Relaxed structures from a DFT study of an adlayer of CH3 on Si-terminated IrSi(011) (axes b < a < c)

They can include metastable forms and reference structures, such as a clean host or a free molecule. Learned potentials proposed many of the starting structures, and made any amorphous part.

A slab (C12H36Ir48Si48), relaxed in rev-vdW-DF2 with the first 48 atoms held:
144
Lattice="13.176 0 0 -5.5698 11.9409 0 0 0 25" pbc="T T F"
Si 6.923 2.416 6
Si -0.296 2.818 6
Si 2.237 5.401 6
Si 8.194 5.803 6
Si -2.449 8.386 6
Si 3.507 8.788 6
Si 6.04 11.371 6
Si -1.179 11.774 6
Ir 0.398 0.6 6.788
Ir 4.62 2.107 6.788
Ir 8.888 3.585 6.788
Ir -0.066 5.092 6.788
Ir 4.201 6.571 6.788
Ir 8.423 8.078 6.788
Ir -0.485 9.556 6.788
Ir 3.737 11.063 6.788
Ir 6.696 0.194 7.05
Ir 10.963 1.672 7.05
Ir 2.009 3.179 7.05
Ir 6.277 4.657 7.05
Ir -2.677 6.164 7.05
Ir 1.59 7.643 7.05
Ir 5.812 9.15 7.05
Ir -3.096 10.628 7.05
Si 2.703 0.961 7.837
Si 8.66 1.364 7.837
Si 11.193 3.947 7.837
Si 3.973 4.349 7.837
Si 6.506 6.932 7.837
Si -0.713 7.334 7.837
Si 1.82 9.917 7.837
Si 7.777 10.319 7.837
Si 12.434 0.724 8.916
Si 5.215 1.126 8.916
Si 7.747 3.709 8.916
Si 0.528 4.111 8.916
Si 3.061 6.694 8.916
Si 9.018 7.096 8.916
Si -1.625 9.68 8.916
Si 4.331 10.082 8.916
Ir 10.131 0.415 9.704
Ir 1.222 1.894 9.704
Ir 5.444 3.401 9.704
Ir 9.712 4.879 9.704
Ir 0.758 6.386 9.704
Ir 5.025 7.864 9.704
Ir -3.929 9.371 9.704
Ir 0.339 10.849 9.704
Ir 7.5 1.494 9.864
Ir 11.792 2.953 9.932
Ir 2.815 4.485 9.878
Ir 7.115 5.944 9.874
Ir -1.865 7.461 9.928
Ir 2.425 8.924 9.935
Ir 6.625 10.447 9.949
Ir -2.254 11.909 9.865
Si 3.494 2.273 10.675
Si 9.507 2.639 10.685
Si -1.19 5.262 10.691
Si 4.818 5.622 10.677
Si 7.296 8.234 10.706
Si 0.151 8.602 10.694
Si 2.616 11.234 10.67
Si -4.536 11.594 10.67
Si 0.106 2.044 11.898
Si 6.029 2.451 11.913
Si 8.597 5.042 11.893
Si 1.356 5.436 11.906
Si 3.937 8 11.894
Si -3.32 8.434 11.879
Si -0.775 10.969 11.899
Si 5.15 11.415 11.902
Ir 6.789 0.231 12.419
Ir 6.272 4.764 12.422
Ir -3.098 10.747 12.439
Ir 2.12 3.209 12.458
Ir 4.121 1.235 12.648
Ir 8.315 2.757 12.643
Ir 10.99 1.727 12.677
Ir -0.607 4.239 12.663
Ir 3.673 5.726 12.686
Ir -2.648 6.244 12.654
Ir 7.902 7.279 12.704
Ir 1.648 7.7 12.672
Ir -1.023 8.71 12.667
Ir 5.837 9.212 12.709
Ir 3.195 10.221 12.661
Ir 7.469 11.717 12.652
Si 8.944 0.561 13.614
Si 1.853 0.95 13.581
Si 4.336 3.513 13.585
Si 10.215 3.964 13.605
Si -0.306 6.465 13.62
Si 5.65 6.847 13.634
Si 8.211 9.55 13.591
Si 0.879 9.97 13.576
C 11.753 1.629 14.694
C -3.09 6.878 14.666
C 2.34 7.542 14.705
C 5.382 9.75 14.741
H -0.537 2.272 14.79
H -2.802 7.929 14.795
H 3.251 8.132 14.825
H 9.003 6.794 14.879
H 5.585 10.817 14.894
H 12.055 0.604 14.965
H 2.582 6.498 14.965
H 4.322 9.588 14.983
H 11.011 1.958 15.423
C 9.729 3.989 15.449
H -2.571 6.278 15.413
H 1.592 7.902 15.419
C 0.501 10.208 15.427
C 8.777 0.449 15.509
C 1.838 1.084 15.479
C 4.63 3.357 15.454
C -0.151 6.098 15.484
C 5.748 6.693 15.527
H 5.975 9.173 15.455
C 8.491 9.634 15.475
H -0.025 11.17 15.532
H 8.934 4.737 15.578
H 9.302 3.017 15.721
H 5.713 3.389 15.651
H 0.841 5.671 15.679
H -3.629 9.877 15.664
H 7.802 0.887 15.779
H 1.857 2.141 15.783
H 4.24 2.401 15.826
H -0.889 5.335 15.76
H 5.936 5.635 15.753
H -0.162 9.409 15.79
H 3.2 11.336 15.818
H 0.961 0.602 15.927
H 2.742 0.59 15.87
H 6.586 7.278 15.933
H 7.879 10.441 15.904
H 4.147 4.178 16.006
H 4.826 7.001 16.04
H 8.247 8.697 15.994
H 9.563 0.956 16.081
H -0.289 6.976 16.135
H 1.401 10.237 16.056
H 10.543 4.221 16.153

A slab (C12H36Ir48Si48), relaxed in rev-vdW-DF2 with the first 48 atoms held:
144
Lattice="13.176 0 0 -5.5698 11.9409 0 0 0 25" pbc="T T F"
Si 6.923 2.416 6
Si -0.296 2.818 6
Si 2.237 5.401 6
Si 8.194 5.803 6
Si -2.449 8.386 6
Si 3.507 8.788 6
Si 6.04 11.371 6
Si -1.179 11.774 6
Ir 0.398 0.6 6.788
Ir 4.62 2.107 6.788
Ir 8.888 3.585 6.788
Ir -0.066 5.092 6.788
Ir 4.201 6.571 6.788
Ir 8.423 8.078 6.788
Ir -0.485 9.556 6.788
Ir 3.737 11.063 6.788
Ir 6.696 0.194 7.05
Ir 10.963 1.672 7.05
Ir 2.009 3.179 7.05
Ir 6.277 4.657 7.05
Ir -2.677 6.164 7.05
Ir 1.59 7.643 7.05
Ir 5.812 9.15 7.05
Ir -3.096 10.628 7.05
Si 2.703 0.961 7.837
Si 8.66 1.364 7.837
Si 11.193 3.947 7.837
Si 3.973 4.349 7.837
Si 6.506 6.932 7.837
Si -0.713 7.334 7.837
Si 1.82 9.917 7.837
Si 7.777 10.319 7.837
Si 12.434 0.724 8.916
Si 5.215 1.126 8.916
Si 7.747 3.709 8.916
Si 0.528 4.111 8.916
Si 3.061 6.694 8.916
Si 9.018 7.096 8.916
Si -1.625 9.68 8.916
Si 4.331 10.082 8.916
Ir 10.131 0.415 9.704
Ir 1.222 1.894 9.704
Ir 5.444 3.401 9.704
Ir 9.712 4.879 9.704
Ir 0.758 6.386 9.704
Ir 5.025 7.864 9.704
Ir -3.929 9.371 9.704
Ir 0.339 10.849 9.704
Ir 7.502 1.479 9.924
Ir 2.814 4.477 9.879
Ir 7.112 5.939 9.873
Ir -1.874 7.471 9.862
Ir 2.424 8.93 9.946
Ir 6.618 10.437 9.937
Ir -2.253 11.911 9.862
Ir -1.342 3.009 9.957
Si 3.502 2.26 10.679
Si 9.524 2.636 10.654
Si -1.17 5.29 10.673
Si 4.813 5.624 10.678
Si 7.298 8.231 10.696
Si 0.138 8.607 10.674
Si 2.608 11.225 10.709
Si -4.54 11.585 10.66
Si 0.098 1.965 11.909
Si 6.01 2.424 11.888
Si 8.565 4.99 11.91
Si 1.304 5.369 11.904
Si 3.902 7.999 11.903
Si -3.331 8.386 11.891
Si -0.752 10.986 11.899
Si 5.154 11.355 11.9
Ir 10.916 1.728 12.431
Ir 2.112 3.154 12.435
Ir 6.237 4.735 12.429
Ir -2.581 6.152 12.375
Ir -3.098 10.72 12.406
Ir 8.301 2.731 12.607
Ir -1.052 8.728 12.633
Ir 6.734 0.253 12.687
Ir 4.091 1.234 12.676
Ir 3.633 5.726 12.665
Ir 7.914 7.2 12.663
Ir 1.579 7.628 12.662
Ir 5.848 9.167 12.703
Ir 3.182 10.208 12.693
Ir 7.446 11.666 12.651
Ir -0.617 4.089 12.772
Si 9.087 0.551 13.59
Si 1.818 0.871 13.584
Si 4.303 3.534 13.582
Si 10.238 3.908 13.578
Si -0.512 6.525 13.596
Si 5.652 6.821 13.616
Si 8.24 9.466 13.572
Si 0.867 9.884 13.63
C 6.311 0.88 14.705
C 2.28 7.265 14.672
H 6.521 1.953 14.8
C 0.03 3.809 14.808
H 2.584 6.212 14.837
C 5.479 9.691 14.758
H 3.143 7.905 14.885
H 5.718 10.751 14.903
H 5.251 0.712 14.961
H -0.049 2.729 14.975
H 1.068 4.124 14.986
H 4.418 9.544 15.021
H 6.921 0.336 15.429
C 9.777 4.125 15.415
H 1.503 7.479 15.408
C 8.673 9.361 15.42
C 9.393 0.593 15.47
C 1.737 0.913 15.485
C 4.368 3.498 15.484
H -0.629 4.322 15.511
C -0.839 6.695 15.464
C 5.747 6.661 15.507
H 6.082 9.099 15.45
H -3.408 9.442 15.504
C 0.66 9.931 15.519
H 10.468 0.754 15.64
H 8.822 3.615 15.603
H 9.632 5.191 15.642
H -1.113 7.745 15.648
H 5.866 5.596 15.736
H -1.719 6.089 15.707
H 0.752 0.58 15.846
H -0.174 10.599 15.782
H 2.498 0.217 15.875
H 8.853 1.434 15.927
H 1.935 1.915 15.884
H 3.959 2.552 15.863
H 5.397 3.596 15.855
H 3.772 4.329 15.893
H 6.63 7.186 15.896
H 8.365 8.403 15.861
H 0.43 8.941 15.918
H 4.856 7.036 16.032
H 8.222 10.183 15.995
H 1.568 10.296 16.023
H 3.521 11.604 15.973
H 10.535 3.707 16.094
H -0.023 6.411 16.142

A slab (C14H42Ir48Si48), relaxed in rev-vdW-DF2 with the first 48 atoms held:
152
Lattice="13.176 0 0 -5.5698 11.9409 0 0 0 25" pbc="T T F"
Si 6.923 2.416 6
Si -0.296 2.818 6
Si 2.237 5.401 6
Si 8.194 5.803 6
Si -2.449 8.386 6
Si 3.507 8.788 6
Si 6.04 11.371 6
Si -1.179 11.774 6
Ir 0.398 0.6 6.788
Ir 4.62 2.107 6.788
Ir 8.888 3.585 6.788
Ir -0.066 5.092 6.788
Ir 4.201 6.571 6.788
Ir 8.423 8.078 6.788
Ir -0.485 9.556 6.788
Ir 3.737 11.063 6.788
Ir 6.696 0.194 7.05
Ir 10.963 1.672 7.05
Ir 2.009 3.179 7.05
Ir 6.277 4.657 7.05
Ir -2.677 6.164 7.05
Ir 1.59 7.643 7.05
Ir 5.812 9.15 7.05
Ir -3.096 10.628 7.05
Si 2.703 0.961 7.837
Si 8.66 1.364 7.837
Si 11.193 3.947 7.837
Si 3.973 4.349 7.837
Si 6.506 6.932 7.837
Si -0.713 7.334 7.837
Si 1.82 9.917 7.837
Si 7.777 10.319 7.837
Si 12.434 0.724 8.916
Si 5.215 1.126 8.916
Si 7.747 3.709 8.916
Si 0.528 4.111 8.916
Si 3.061 6.694 8.916
Si 9.018 7.096 8.916
Si -1.625 9.68 8.916
Si 4.331 10.082 8.916
Ir 10.131 0.415 9.704
Ir 1.222 1.894 9.704
Ir 5.444 3.401 9.704
Ir 9.712 4.879 9.704
Ir 0.758 6.386 9.704
Ir 5.025 7.864 9.704
Ir -3.929 9.371 9.704
Ir 0.339 10.849 9.704
Ir 7.507 1.488 9.938
Ir 11.787 2.947 9.925
Ir 2.816 4.479 9.87
Ir 7.106 5.943 9.945
Ir -1.87 7.456 9.921
Ir 2.423 8.926 9.929
Ir 6.622 10.449 9.938
Ir -2.254 11.904 9.864
Si 3.5 2.262 10.661
Si 9.513 2.636 10.696
Si -1.193 5.263 10.673
Si 4.816 5.619 10.687
Si 7.291 8.249 10.69
Si 0.147 8.605 10.676
Si 2.61 11.231 10.69
Si -4.532 11.588 10.661
Si 0.097 2.012 11.875
Si 6.037 2.448 11.863
Si 8.592 5.029 11.88
Si 1.369 5.426 11.879
Si 3.928 8.023 11.873
Si -3.33 8.413 11.868
Si -0.774 10.966 11.88
Si 5.137 11.407 11.882
Ir 2.082 3.2 12.4
Ir -3.093 10.723 12.429
Ir 6.691 0.258 12.649
Ir -0.599 4.219 12.626
Ir -2.65 6.225 12.642
Ir 1.65 7.684 12.625
Ir -1.034 8.684 12.641
Ir 7.472 11.69 12.64
Ir 4.082 1.264 12.657
Ir 11.013 1.701 12.671
Ir 8.371 2.741 12.683
Ir 6.311 4.668 12.656
Ir 3.688 5.741 12.677
Ir 7.876 7.256 12.673
Ir 5.831 9.223 12.673
Ir 3.163 10.237 12.679
Si 9.023 0.529 13.64
Si 1.836 0.924 13.567
Si 4.217 3.531 13.598
Si 10.299 3.951 13.616
Si -0.288 6.447 13.582
Si 5.611 6.918 13.634
Si 8.221 9.521 13.576
Si 0.845 9.895 13.605
C 6.073 0.814 14.638
C 7.007 4.294 14.647
C 2.394 7.509 14.638
C 11.83 1.574 14.661
H 7.614 3.363 14.72
C -3.017 6.886 14.66
H -2.776 7.952 14.748
C 5.43 9.814 14.696
H 4.995 0.623 14.812
H 6.257 1.877 14.808
H -0.541 2.313 14.774
H 3.258 8.166 14.76
H 5.646 10.88 14.805
H 12.272 0.583 14.864
H 2.724 6.477 14.865
H 9.094 6.758 14.924
H 7.66 5.112 14.967
H 4.373 9.665 14.969
H 6.612 0.242 15.393
H 11.074 1.756 15.422
H 6.202 4.171 15.376
C -0.06 6.024 15.429
H -2.426 6.338 15.395
H 1.647 7.777 15.386
H 6.039 9.262 15.413
C 9.019 0.355 15.547
C 1.794 1.007 15.469
C 3.961 3.552 15.487
C 10.099 3.925 15.519
H 0.936 5.576 15.55
C 5.611 6.907 15.543
C 8.497 9.559 15.465
C 0.394 9.861 15.461
H 2.885 3.388 15.631
H -0.439 10.557 15.628
H -0.792 5.263 15.714
H 0.027 8.859 15.713
H -3.627 9.813 15.662
H 1.401 1.969 15.823
H 9.566 3.014 15.813
H 2.87 11.404 15.817
H 1.168 0.209 15.884
H 2.816 0.886 15.861
H 4.202 4.526 15.931
H 9.514 4.777 15.881
H 5.437 5.896 15.92
H 6.588 7.237 15.927
H 7.868 10.333 15.926
H 10.024 0.223 15.962
H 8.554 1.223 16.037
H 4.506 2.766 16.03
H 11.065 3.927 16.042
H 4.84 7.56 15.968
H 8.272 8.6 15.95
H -0.15 6.867 16.13
H 1.211 10.119 16.153

A slab (C14H42Ir48Si48), relaxed in rev-vdW-DF2 with the first 48 atoms held:
152
Lattice="13.176 0 0 -5.5698 11.9409 0 0 0 25" pbc="T T F"
Si 6.923 2.416 6
Si -0.296 2.818 6
Si 2.237 5.401 6
Si 8.194 5.803 6
Si -2.449 8.386 6
Si 3.507 8.788 6
Si 6.04 11.371 6
Si -1.179 11.774 6
Ir 0.398 0.6 6.788
Ir 4.62 2.107 6.788
Ir 8.888 3.585 6.788
Ir -0.066 5.092 6.788
Ir 4.201 6.571 6.788
Ir 8.423 8.078 6.788
Ir -0.485 9.556 6.788
Ir 3.737 11.063 6.788
Ir 6.696 0.194 7.05
Ir 10.963 1.672 7.05
Ir 2.009 3.179 7.05
Ir 6.277 4.657 7.05
Ir -2.677 6.164 7.05
Ir 1.59 7.643 7.05
Ir 5.812 9.15 7.05
Ir -3.096 10.628 7.05
Si 2.703 0.961 7.837
Si 8.66 1.364 7.837
Si 11.193 3.947 7.837
Si 3.973 4.349 7.837
Si 6.506 6.932 7.837
Si -0.713 7.334 7.837
Si 1.82 9.917 7.837
Si 7.777 10.319 7.837
Si 12.434 0.724 8.916
Si 5.215 1.126 8.916
Si 7.747 3.709 8.916
Si 0.528 4.111 8.916
Si 3.061 6.694 8.916
Si 9.018 7.096 8.916
Si -1.625 9.68 8.916
Si 4.331 10.082 8.916
Ir 10.131 0.415 9.704
Ir 1.222 1.894 9.704
Ir 5.444 3.401 9.704
Ir 9.712 4.879 9.704
Ir 0.758 6.386 9.704
Ir 5.025 7.864 9.704
Ir -3.929 9.371 9.704
Ir 0.339 10.849 9.704
Ir 7.508 1.483 9.938
Ir 11.794 2.956 9.937
Ir 2.819 4.462 9.933
Ir 7.112 5.943 9.931
Ir -1.873 7.452 9.926
Ir 2.43 8.92 9.859
Ir 6.619 10.444 9.931
Ir -2.258 11.904 9.861
Si 0.144 8.61 10.65
Si 3.504 2.253 10.689
Si 9.516 2.635 10.684
Si -1.195 5.259 10.694
Si 4.833 5.619 10.673
Si 7.293 8.246 10.688
Si 2.614 11.212 10.69
Si -4.538 11.59 10.655
Si 0.106 2.029 11.866
Si 6.057 2.451 11.87
Si 8.609 5.032 11.877
Si 1.355 5.406 11.871
Si 3.902 8.006 11.883
Si -3.356 8.398 11.875
Si -0.777 10.98 11.889
Si 5.137 11.411 11.869
Ir 1.582 7.728 12.392
Ir -3.096 10.706 12.409
Ir 6.695 0.236 12.633
Ir 6.332 4.703 12.633
Ir 3.638 5.71 12.633
Ir -1.054 8.717 12.627
Ir 5.811 9.216 12.641
Ir 7.47 11.681 12.636
Ir 4.09 1.282 12.678
Ir 11.027 1.704 12.662
Ir 8.38 2.735 12.669
Ir 2.006 3.2 12.661
Ir -0.612 4.274 12.68
Ir -2.66 6.23 12.674
Ir 7.853 7.255 12.679
Ir 3.181 10.231 12.685
Si 9.016 0.537 13.631
Si 1.851 0.845 13.599
Si 4.348 3.538 13.614
Si 10.285 3.937 13.641
Si -0.27 6.555 13.564
Si 5.523 6.922 13.601
Si 8.186 9.515 13.575
Si 0.923 9.808 13.595
C 6.038 0.691 14.632
C 11.863 1.456 14.628
C 7.109 4.561 14.633
H -0.394 2.037 14.73
C 1.451 3.742 14.66
H 8.02 5.159 14.705
C -3.007 6.875 14.693
C 5.304 9.765 14.655
H 4.951 0.509 14.779
H 0.352 3.84 14.772
H -2.715 7.929 14.786
H 5.472 10.834 14.799
H 12.115 0.404 14.855
H 6.242 1.742 14.855
H 7.367 3.521 14.903
H 1.877 4.723 14.894
H 4.241 9.559 14.88
H 9.103 6.799 14.961
H 6.542 0.08 15.379
H 11.165 1.789 15.395
H 1.774 3.017 15.41
H 6.406 4.929 15.38
H -2.434 6.289 15.412
H 5.901 9.218 15.387
C 9.007 0.437 15.54
C 1.913 0.608 15.492
C 4.362 3.397 15.52
C -0.029 6.484 15.456
C 5.135 6.924 15.469
C 8.357 9.466 15.474
C 0.837 9.667 15.489
C 10.175 3.91 15.552
H -3.15 11.587 15.649
H 1.044 6.533 15.688
H 4.296 7.608 15.653
H 1.133 8.642 15.735
H 3.896 2.449 15.805
H 4.809 5.926 15.776
H -3.76 9.515 15.76
H 0.914 0.552 15.946
H 9.703 2.978 15.884
H 5.368 3.399 15.948
H 9.575 4.735 15.948
H -0.429 5.554 15.881
H -0.527 7.331 15.944
H 7.937 8.535 15.881
H -0.185 9.836 15.863
H 7.839 10.317 15.936
H 2.962 11.441 15.851
H 10.009 0.442 15.98
H 8.433 1.27 15.972
H 2.484 1.372 16.031
H 11.177 3.97 16.006
H 3.786 4.209 15.986
H 1.516 10.338 16.028
H 5.979 7.227 16.108

A slab (C14H42Ir48Si48), relaxed in rev-vdW-DF2 with the first 48 atoms held:
152
Lattice="13.176 0 0 -5.5698 11.9409 0 0 0 25" pbc="T T F"
Si 6.923 2.416 6
Si -0.296 2.818 6
Si 2.237 5.401 6
Si 8.194 5.803 6
Si -2.449 8.386 6
Si 3.507 8.788 6
Si 6.04 11.371 6
Si -1.179 11.774 6
Ir 0.398 0.6 6.788
Ir 4.62 2.107 6.788
Ir 8.888 3.585 6.788
Ir -0.066 5.092 6.788
Ir 4.201 6.571 6.788
Ir 8.423 8.078 6.788
Ir -0.485 9.556 6.788
Ir 3.737 11.063 6.788
Ir 6.696 0.194 7.05
Ir 10.963 1.672 7.05
Ir 2.009 3.179 7.05
Ir 6.277 4.657 7.05
Ir -2.677 6.164 7.05
Ir 1.59 7.643 7.05
Ir 5.812 9.15 7.05
Ir -3.096 10.628 7.05
Si 2.703 0.961 7.837
Si 8.66 1.364 7.837
Si 11.193 3.947 7.837
Si 3.973 4.349 7.837
Si 6.506 6.932 7.837
Si -0.713 7.334 7.837
Si 1.82 9.917 7.837
Si 7.777 10.319 7.837
Si 12.434 0.724 8.916
Si 5.215 1.126 8.916
Si 7.747 3.709 8.916
Si 0.528 4.111 8.916
Si 3.061 6.694 8.916
Si 9.018 7.096 8.916
Si -1.625 9.68 8.916
Si 4.331 10.082 8.916
Ir 10.131 0.415 9.704
Ir 1.222 1.894 9.704
Ir 5.444 3.401 9.704
Ir 9.712 4.879 9.704
Ir 0.758 6.386 9.704
Ir 5.025 7.864 9.704
Ir -3.929 9.371 9.704
Ir 0.339 10.849 9.704
Ir 7.504 1.479 9.932
Ir 11.794 2.945 9.924
Ir 7.116 5.932 9.858
Ir -1.836 7.507 9.947
Ir 2.43 8.914 9.86
Ir 6.617 10.439 9.933
Ir -2.265 11.902 9.862
Ir 2.839 4.493 10.028
Si 3.483 2.248 10.717
Si 9.518 2.622 10.685
Si -1.187 5.253 10.652
Si 4.838 5.651 10.665
Si 7.293 8.231 10.669
Si 0.155 8.638 10.651
Si 2.616 11.213 10.665
Si -4.555 11.6 10.653
Si 0.122 2.003 11.905
Si 6.007 2.38 11.876
Si 8.532 4.972 11.881
Si 1.3 5.338 11.916
Si 3.846 7.937 11.864
Si -3.382 8.37 11.873
Si -0.849 10.909 11.874
Si 5.14 11.38 11.877
Ir 6.219 4.717 12.363
Ir -2.638 6.124 12.386
Ir 1.482 7.692 12.352
Ir -3.172 10.696 12.395
Ir 6.651 0.132 12.616
Ir 8.282 2.692 12.63
Ir -0.659 4.191 12.637
Ir 7.894 7.196 12.633
Ir 5.79 9.118 12.631
Ir 3.196 10.191 12.63
Ir 7.425 11.662 12.637
Ir 4.072 1.237 12.698
Ir 10.976 1.701 12.663
Ir 3.548 5.694 12.741
Ir -1.173 8.627 12.74
Ir 2.008 3.169 12.792
Si 8.971 0.509 13.601
Si 1.798 0.821 13.644
Si 4.392 3.529 13.613
Si 10.179 3.957 13.562
Si -0.473 6.439 13.598
Si 5.685 6.765 13.586
Si 8.126 9.461 13.573
Si 0.973 9.731 13.571
C 5.941 0.533 14.603
H 4.824 0.566 14.678
C 11.637 1.544 14.706
C 3.137 6.479 14.72
C 5.26 9.587 14.664
H -0.587 2.068 14.806
C 1.588 3.605 14.842
H 2.051 6.494 14.846
C -1.665 9.081 14.776
H 6.328 1.499 14.932
H 3.489 7.503 14.892
H -2.579 8.502 14.944
H 4.184 9.442 14.86
H -1.863 10.147 14.948
H 5.493 10.639 14.854
H 11.801 0.499 15.007
H 1.607 4.684 14.974
H 0.601 3.245 15.151
H 0.66 11.712 15.327
H 10.922 1.989 15.405
C 9.849 4.274 15.409
C 6.049 6.562 15.445
H 5.806 8.977 15.385
C 1.3 9.524 15.445
C 8.944 0.493 15.507
C 1.873 0.643 15.537
H 2.327 3.165 15.515
C 4.763 3.375 15.481
H 9.414 5.283 15.484
H 3.573 5.82 15.478
C -0.475 6.253 15.498
H -0.903 8.735 15.474
C 8.237 9.492 15.475
H 5.849 3.419 15.642
H 7.115 6.801 15.58
H 1.353 8.445 15.637
H 5.931 5.504 15.696
H 2.293 9.938 15.666
H 9.126 3.559 15.826
H -0.308 5.205 15.773
H -1.478 6.543 15.845
H -3.906 9.618 15.813
H -3.428 11.546 15.764
H 9.835 0.019 15.937
H 8.886 1.521 15.893
H 4.4 2.421 15.885
H 7.85 8.568 15.92
H 7.65 10.338 15.864
H 2.497 11.897 15.873
H 0.915 0.866 16.03
H 2.642 1.292 15.975
H 10.767 4.249 16.013
H 0.261 6.867 16.034
H 4.298 4.182 16.063
H 5.455 7.159 16.148
H 0.579 9.962 16.146

A slab (C14H42Ir48Si48), relaxed in rev-vdW-DF2 with the first 48 atoms held:
152
Lattice="13.176 0 0 -5.5698 11.9409 0 0 0 25" pbc="T T F"
Si 6.923 2.416 6
Si -0.296 2.818 6
Si 2.237 5.401 6
Si 8.194 5.803 6
Si -2.449 8.386 6
Si 3.507 8.788 6
Si 6.04 11.371 6
Si -1.179 11.774 6
Ir 0.398 0.6 6.788
Ir 4.62 2.107 6.788
Ir 8.888 3.585 6.788
Ir -0.066 5.092 6.788
Ir 4.201 6.571 6.788
Ir 8.423 8.078 6.788
Ir -0.485 9.556 6.788
Ir 3.737 11.063 6.788
Ir 6.696 0.194 7.05
Ir 10.963 1.672 7.05
Ir 2.009 3.179 7.05
Ir 6.277 4.657 7.05
Ir -2.677 6.164 7.05
Ir 1.59 7.643 7.05
Ir 5.812 9.15 7.05
Ir -3.096 10.628 7.05
Si 2.703 0.961 7.837
Si 8.66 1.364 7.837
Si 11.193 3.947 7.837
Si 3.973 4.349 7.837
Si 6.506 6.932 7.837
Si -0.713 7.334 7.837
Si 1.82 9.917 7.837
Si 7.777 10.319 7.837
Si 12.434 0.724 8.916
Si 5.215 1.126 8.916
Si 7.747 3.709 8.916
Si 0.528 4.111 8.916
Si 3.061 6.694 8.916
Si 9.018 7.096 8.916
Si -1.625 9.68 8.916
Si 4.331 10.082 8.916
Ir 10.131 0.415 9.704
Ir 1.222 1.894 9.704
Ir 5.444 3.401 9.704
Ir 9.712 4.879 9.704
Ir 0.758 6.386 9.704
Ir 5.025 7.864 9.704
Ir -3.929 9.371 9.704
Ir 0.339 10.849 9.704
Ir 7.504 1.476 9.929
Ir -1.377 2.954 9.928
Ir 7.121 5.936 9.86
Ir -1.871 7.448 9.917
Ir 2.425 8.914 9.856
Ir 6.618 10.441 9.94
Ir -2.26 11.907 9.863
Ir 2.845 4.499 10.033
Si 0.131 8.617 10.641
Si 3.486 2.256 10.71
Si 9.521 2.63 10.673
Si -1.19 5.25 10.693
Si 4.852 5.65 10.672
Si 7.293 8.235 10.669
Si 2.618 11.207 10.689
Si -4.543 11.596 10.655
Si 0.137 2.044 11.896
Si 6.021 2.417 11.878
Si 8.573 4.991 11.874
Si 1.321 5.372 11.904
Si 3.879 7.973 11.866
Si -3.342 8.413 11.856
Si -0.794 10.982 11.891
Si 5.147 11.374 11.881
Ir 6.249 4.742 12.388
Ir 1.521 7.721 12.368
Ir -3.11 10.724 12.412
Ir 6.694 0.202 12.629
Ir 11.012 1.698 12.64
Ir 8.31 2.704 12.624
Ir -2.684 6.206 12.616
Ir 7.901 7.245 12.637
Ir -1.076 8.715 12.622
Ir 7.46 11.68 12.638
Ir 4.082 1.28 12.696
Ir -0.647 4.251 12.691
Ir 3.574 5.723 12.736
Ir 5.807 9.142 12.669
Ir 3.187 10.198 12.674
Ir 2.008 3.208 12.798
Si 9.018 0.52 13.61
Si 1.829 0.846 13.638
Si 4.392 3.554 13.625
Si 10.196 3.911 13.594
Si -0.368 6.528 13.573
Si 5.706 6.796 13.605
Si 8.179 9.51 13.557
Si 0.91 9.8 13.586
C 6.096 0.644 14.645
C 11.797 1.511 14.641
C 10.002 6.794 14.625
H -0.405 2 14.706
C 3.203 6.566 14.694
C 5.324 9.621 14.709
H 5.002 0.517 14.791
C 1.515 3.683 14.825
H 2.12 6.631 14.782
H 8.92 6.696 14.82
H -2.892 7.842 14.773
H 11.939 0.459 14.937
H 6.361 1.68 14.867
H 3.581 7.583 14.857
H 4.256 9.454 14.935
H 5.53 10.681 14.885
H 0.438 3.576 15.026
H 1.777 4.723 15.013
H 11.136 1.975 15.377
H -2.664 6.181 15.366
H 5.908 9.034 15.421
H 1.006 11.938 15.378
C 9.034 0.376 15.514
C 1.974 0.638 15.527
H 2.05 3.057 15.543
C 4.696 3.421 15.505
C 9.775 3.926 15.454
H 3.596 5.904 15.472
C -0.291 6.443 15.487
C 6.039 6.606 15.476
C 8.395 9.516 15.45
C 0.817 9.619 15.476
H 8.932 4.614 15.615
H 5.767 3.522 15.729
H 5.972 5.541 15.723
H 7.076 6.915 15.663
H 0.976 8.559 15.698
H -3.713 9.581 15.698
H -3.231 11.561 15.706
H 9.443 2.928 15.758
H -0.749 5.501 15.821
H 3.026 11.354 15.803
H 10.04 0.412 15.941
H 4.368 2.445 15.884
H 0.727 6.463 15.891
H -0.845 7.282 15.93
H 7.991 8.614 15.924
H -0.175 9.906 15.859
H 7.891 10.392 15.881
H 8.433 1.172 15.976
H 2.71 1.331 15.953
H 1.579 10.187 16.026
H 1.023 0.773 16.064
H 4.152 4.197 16.062
H 10.603 4.23 16.114
H 5.385 7.165 16.155
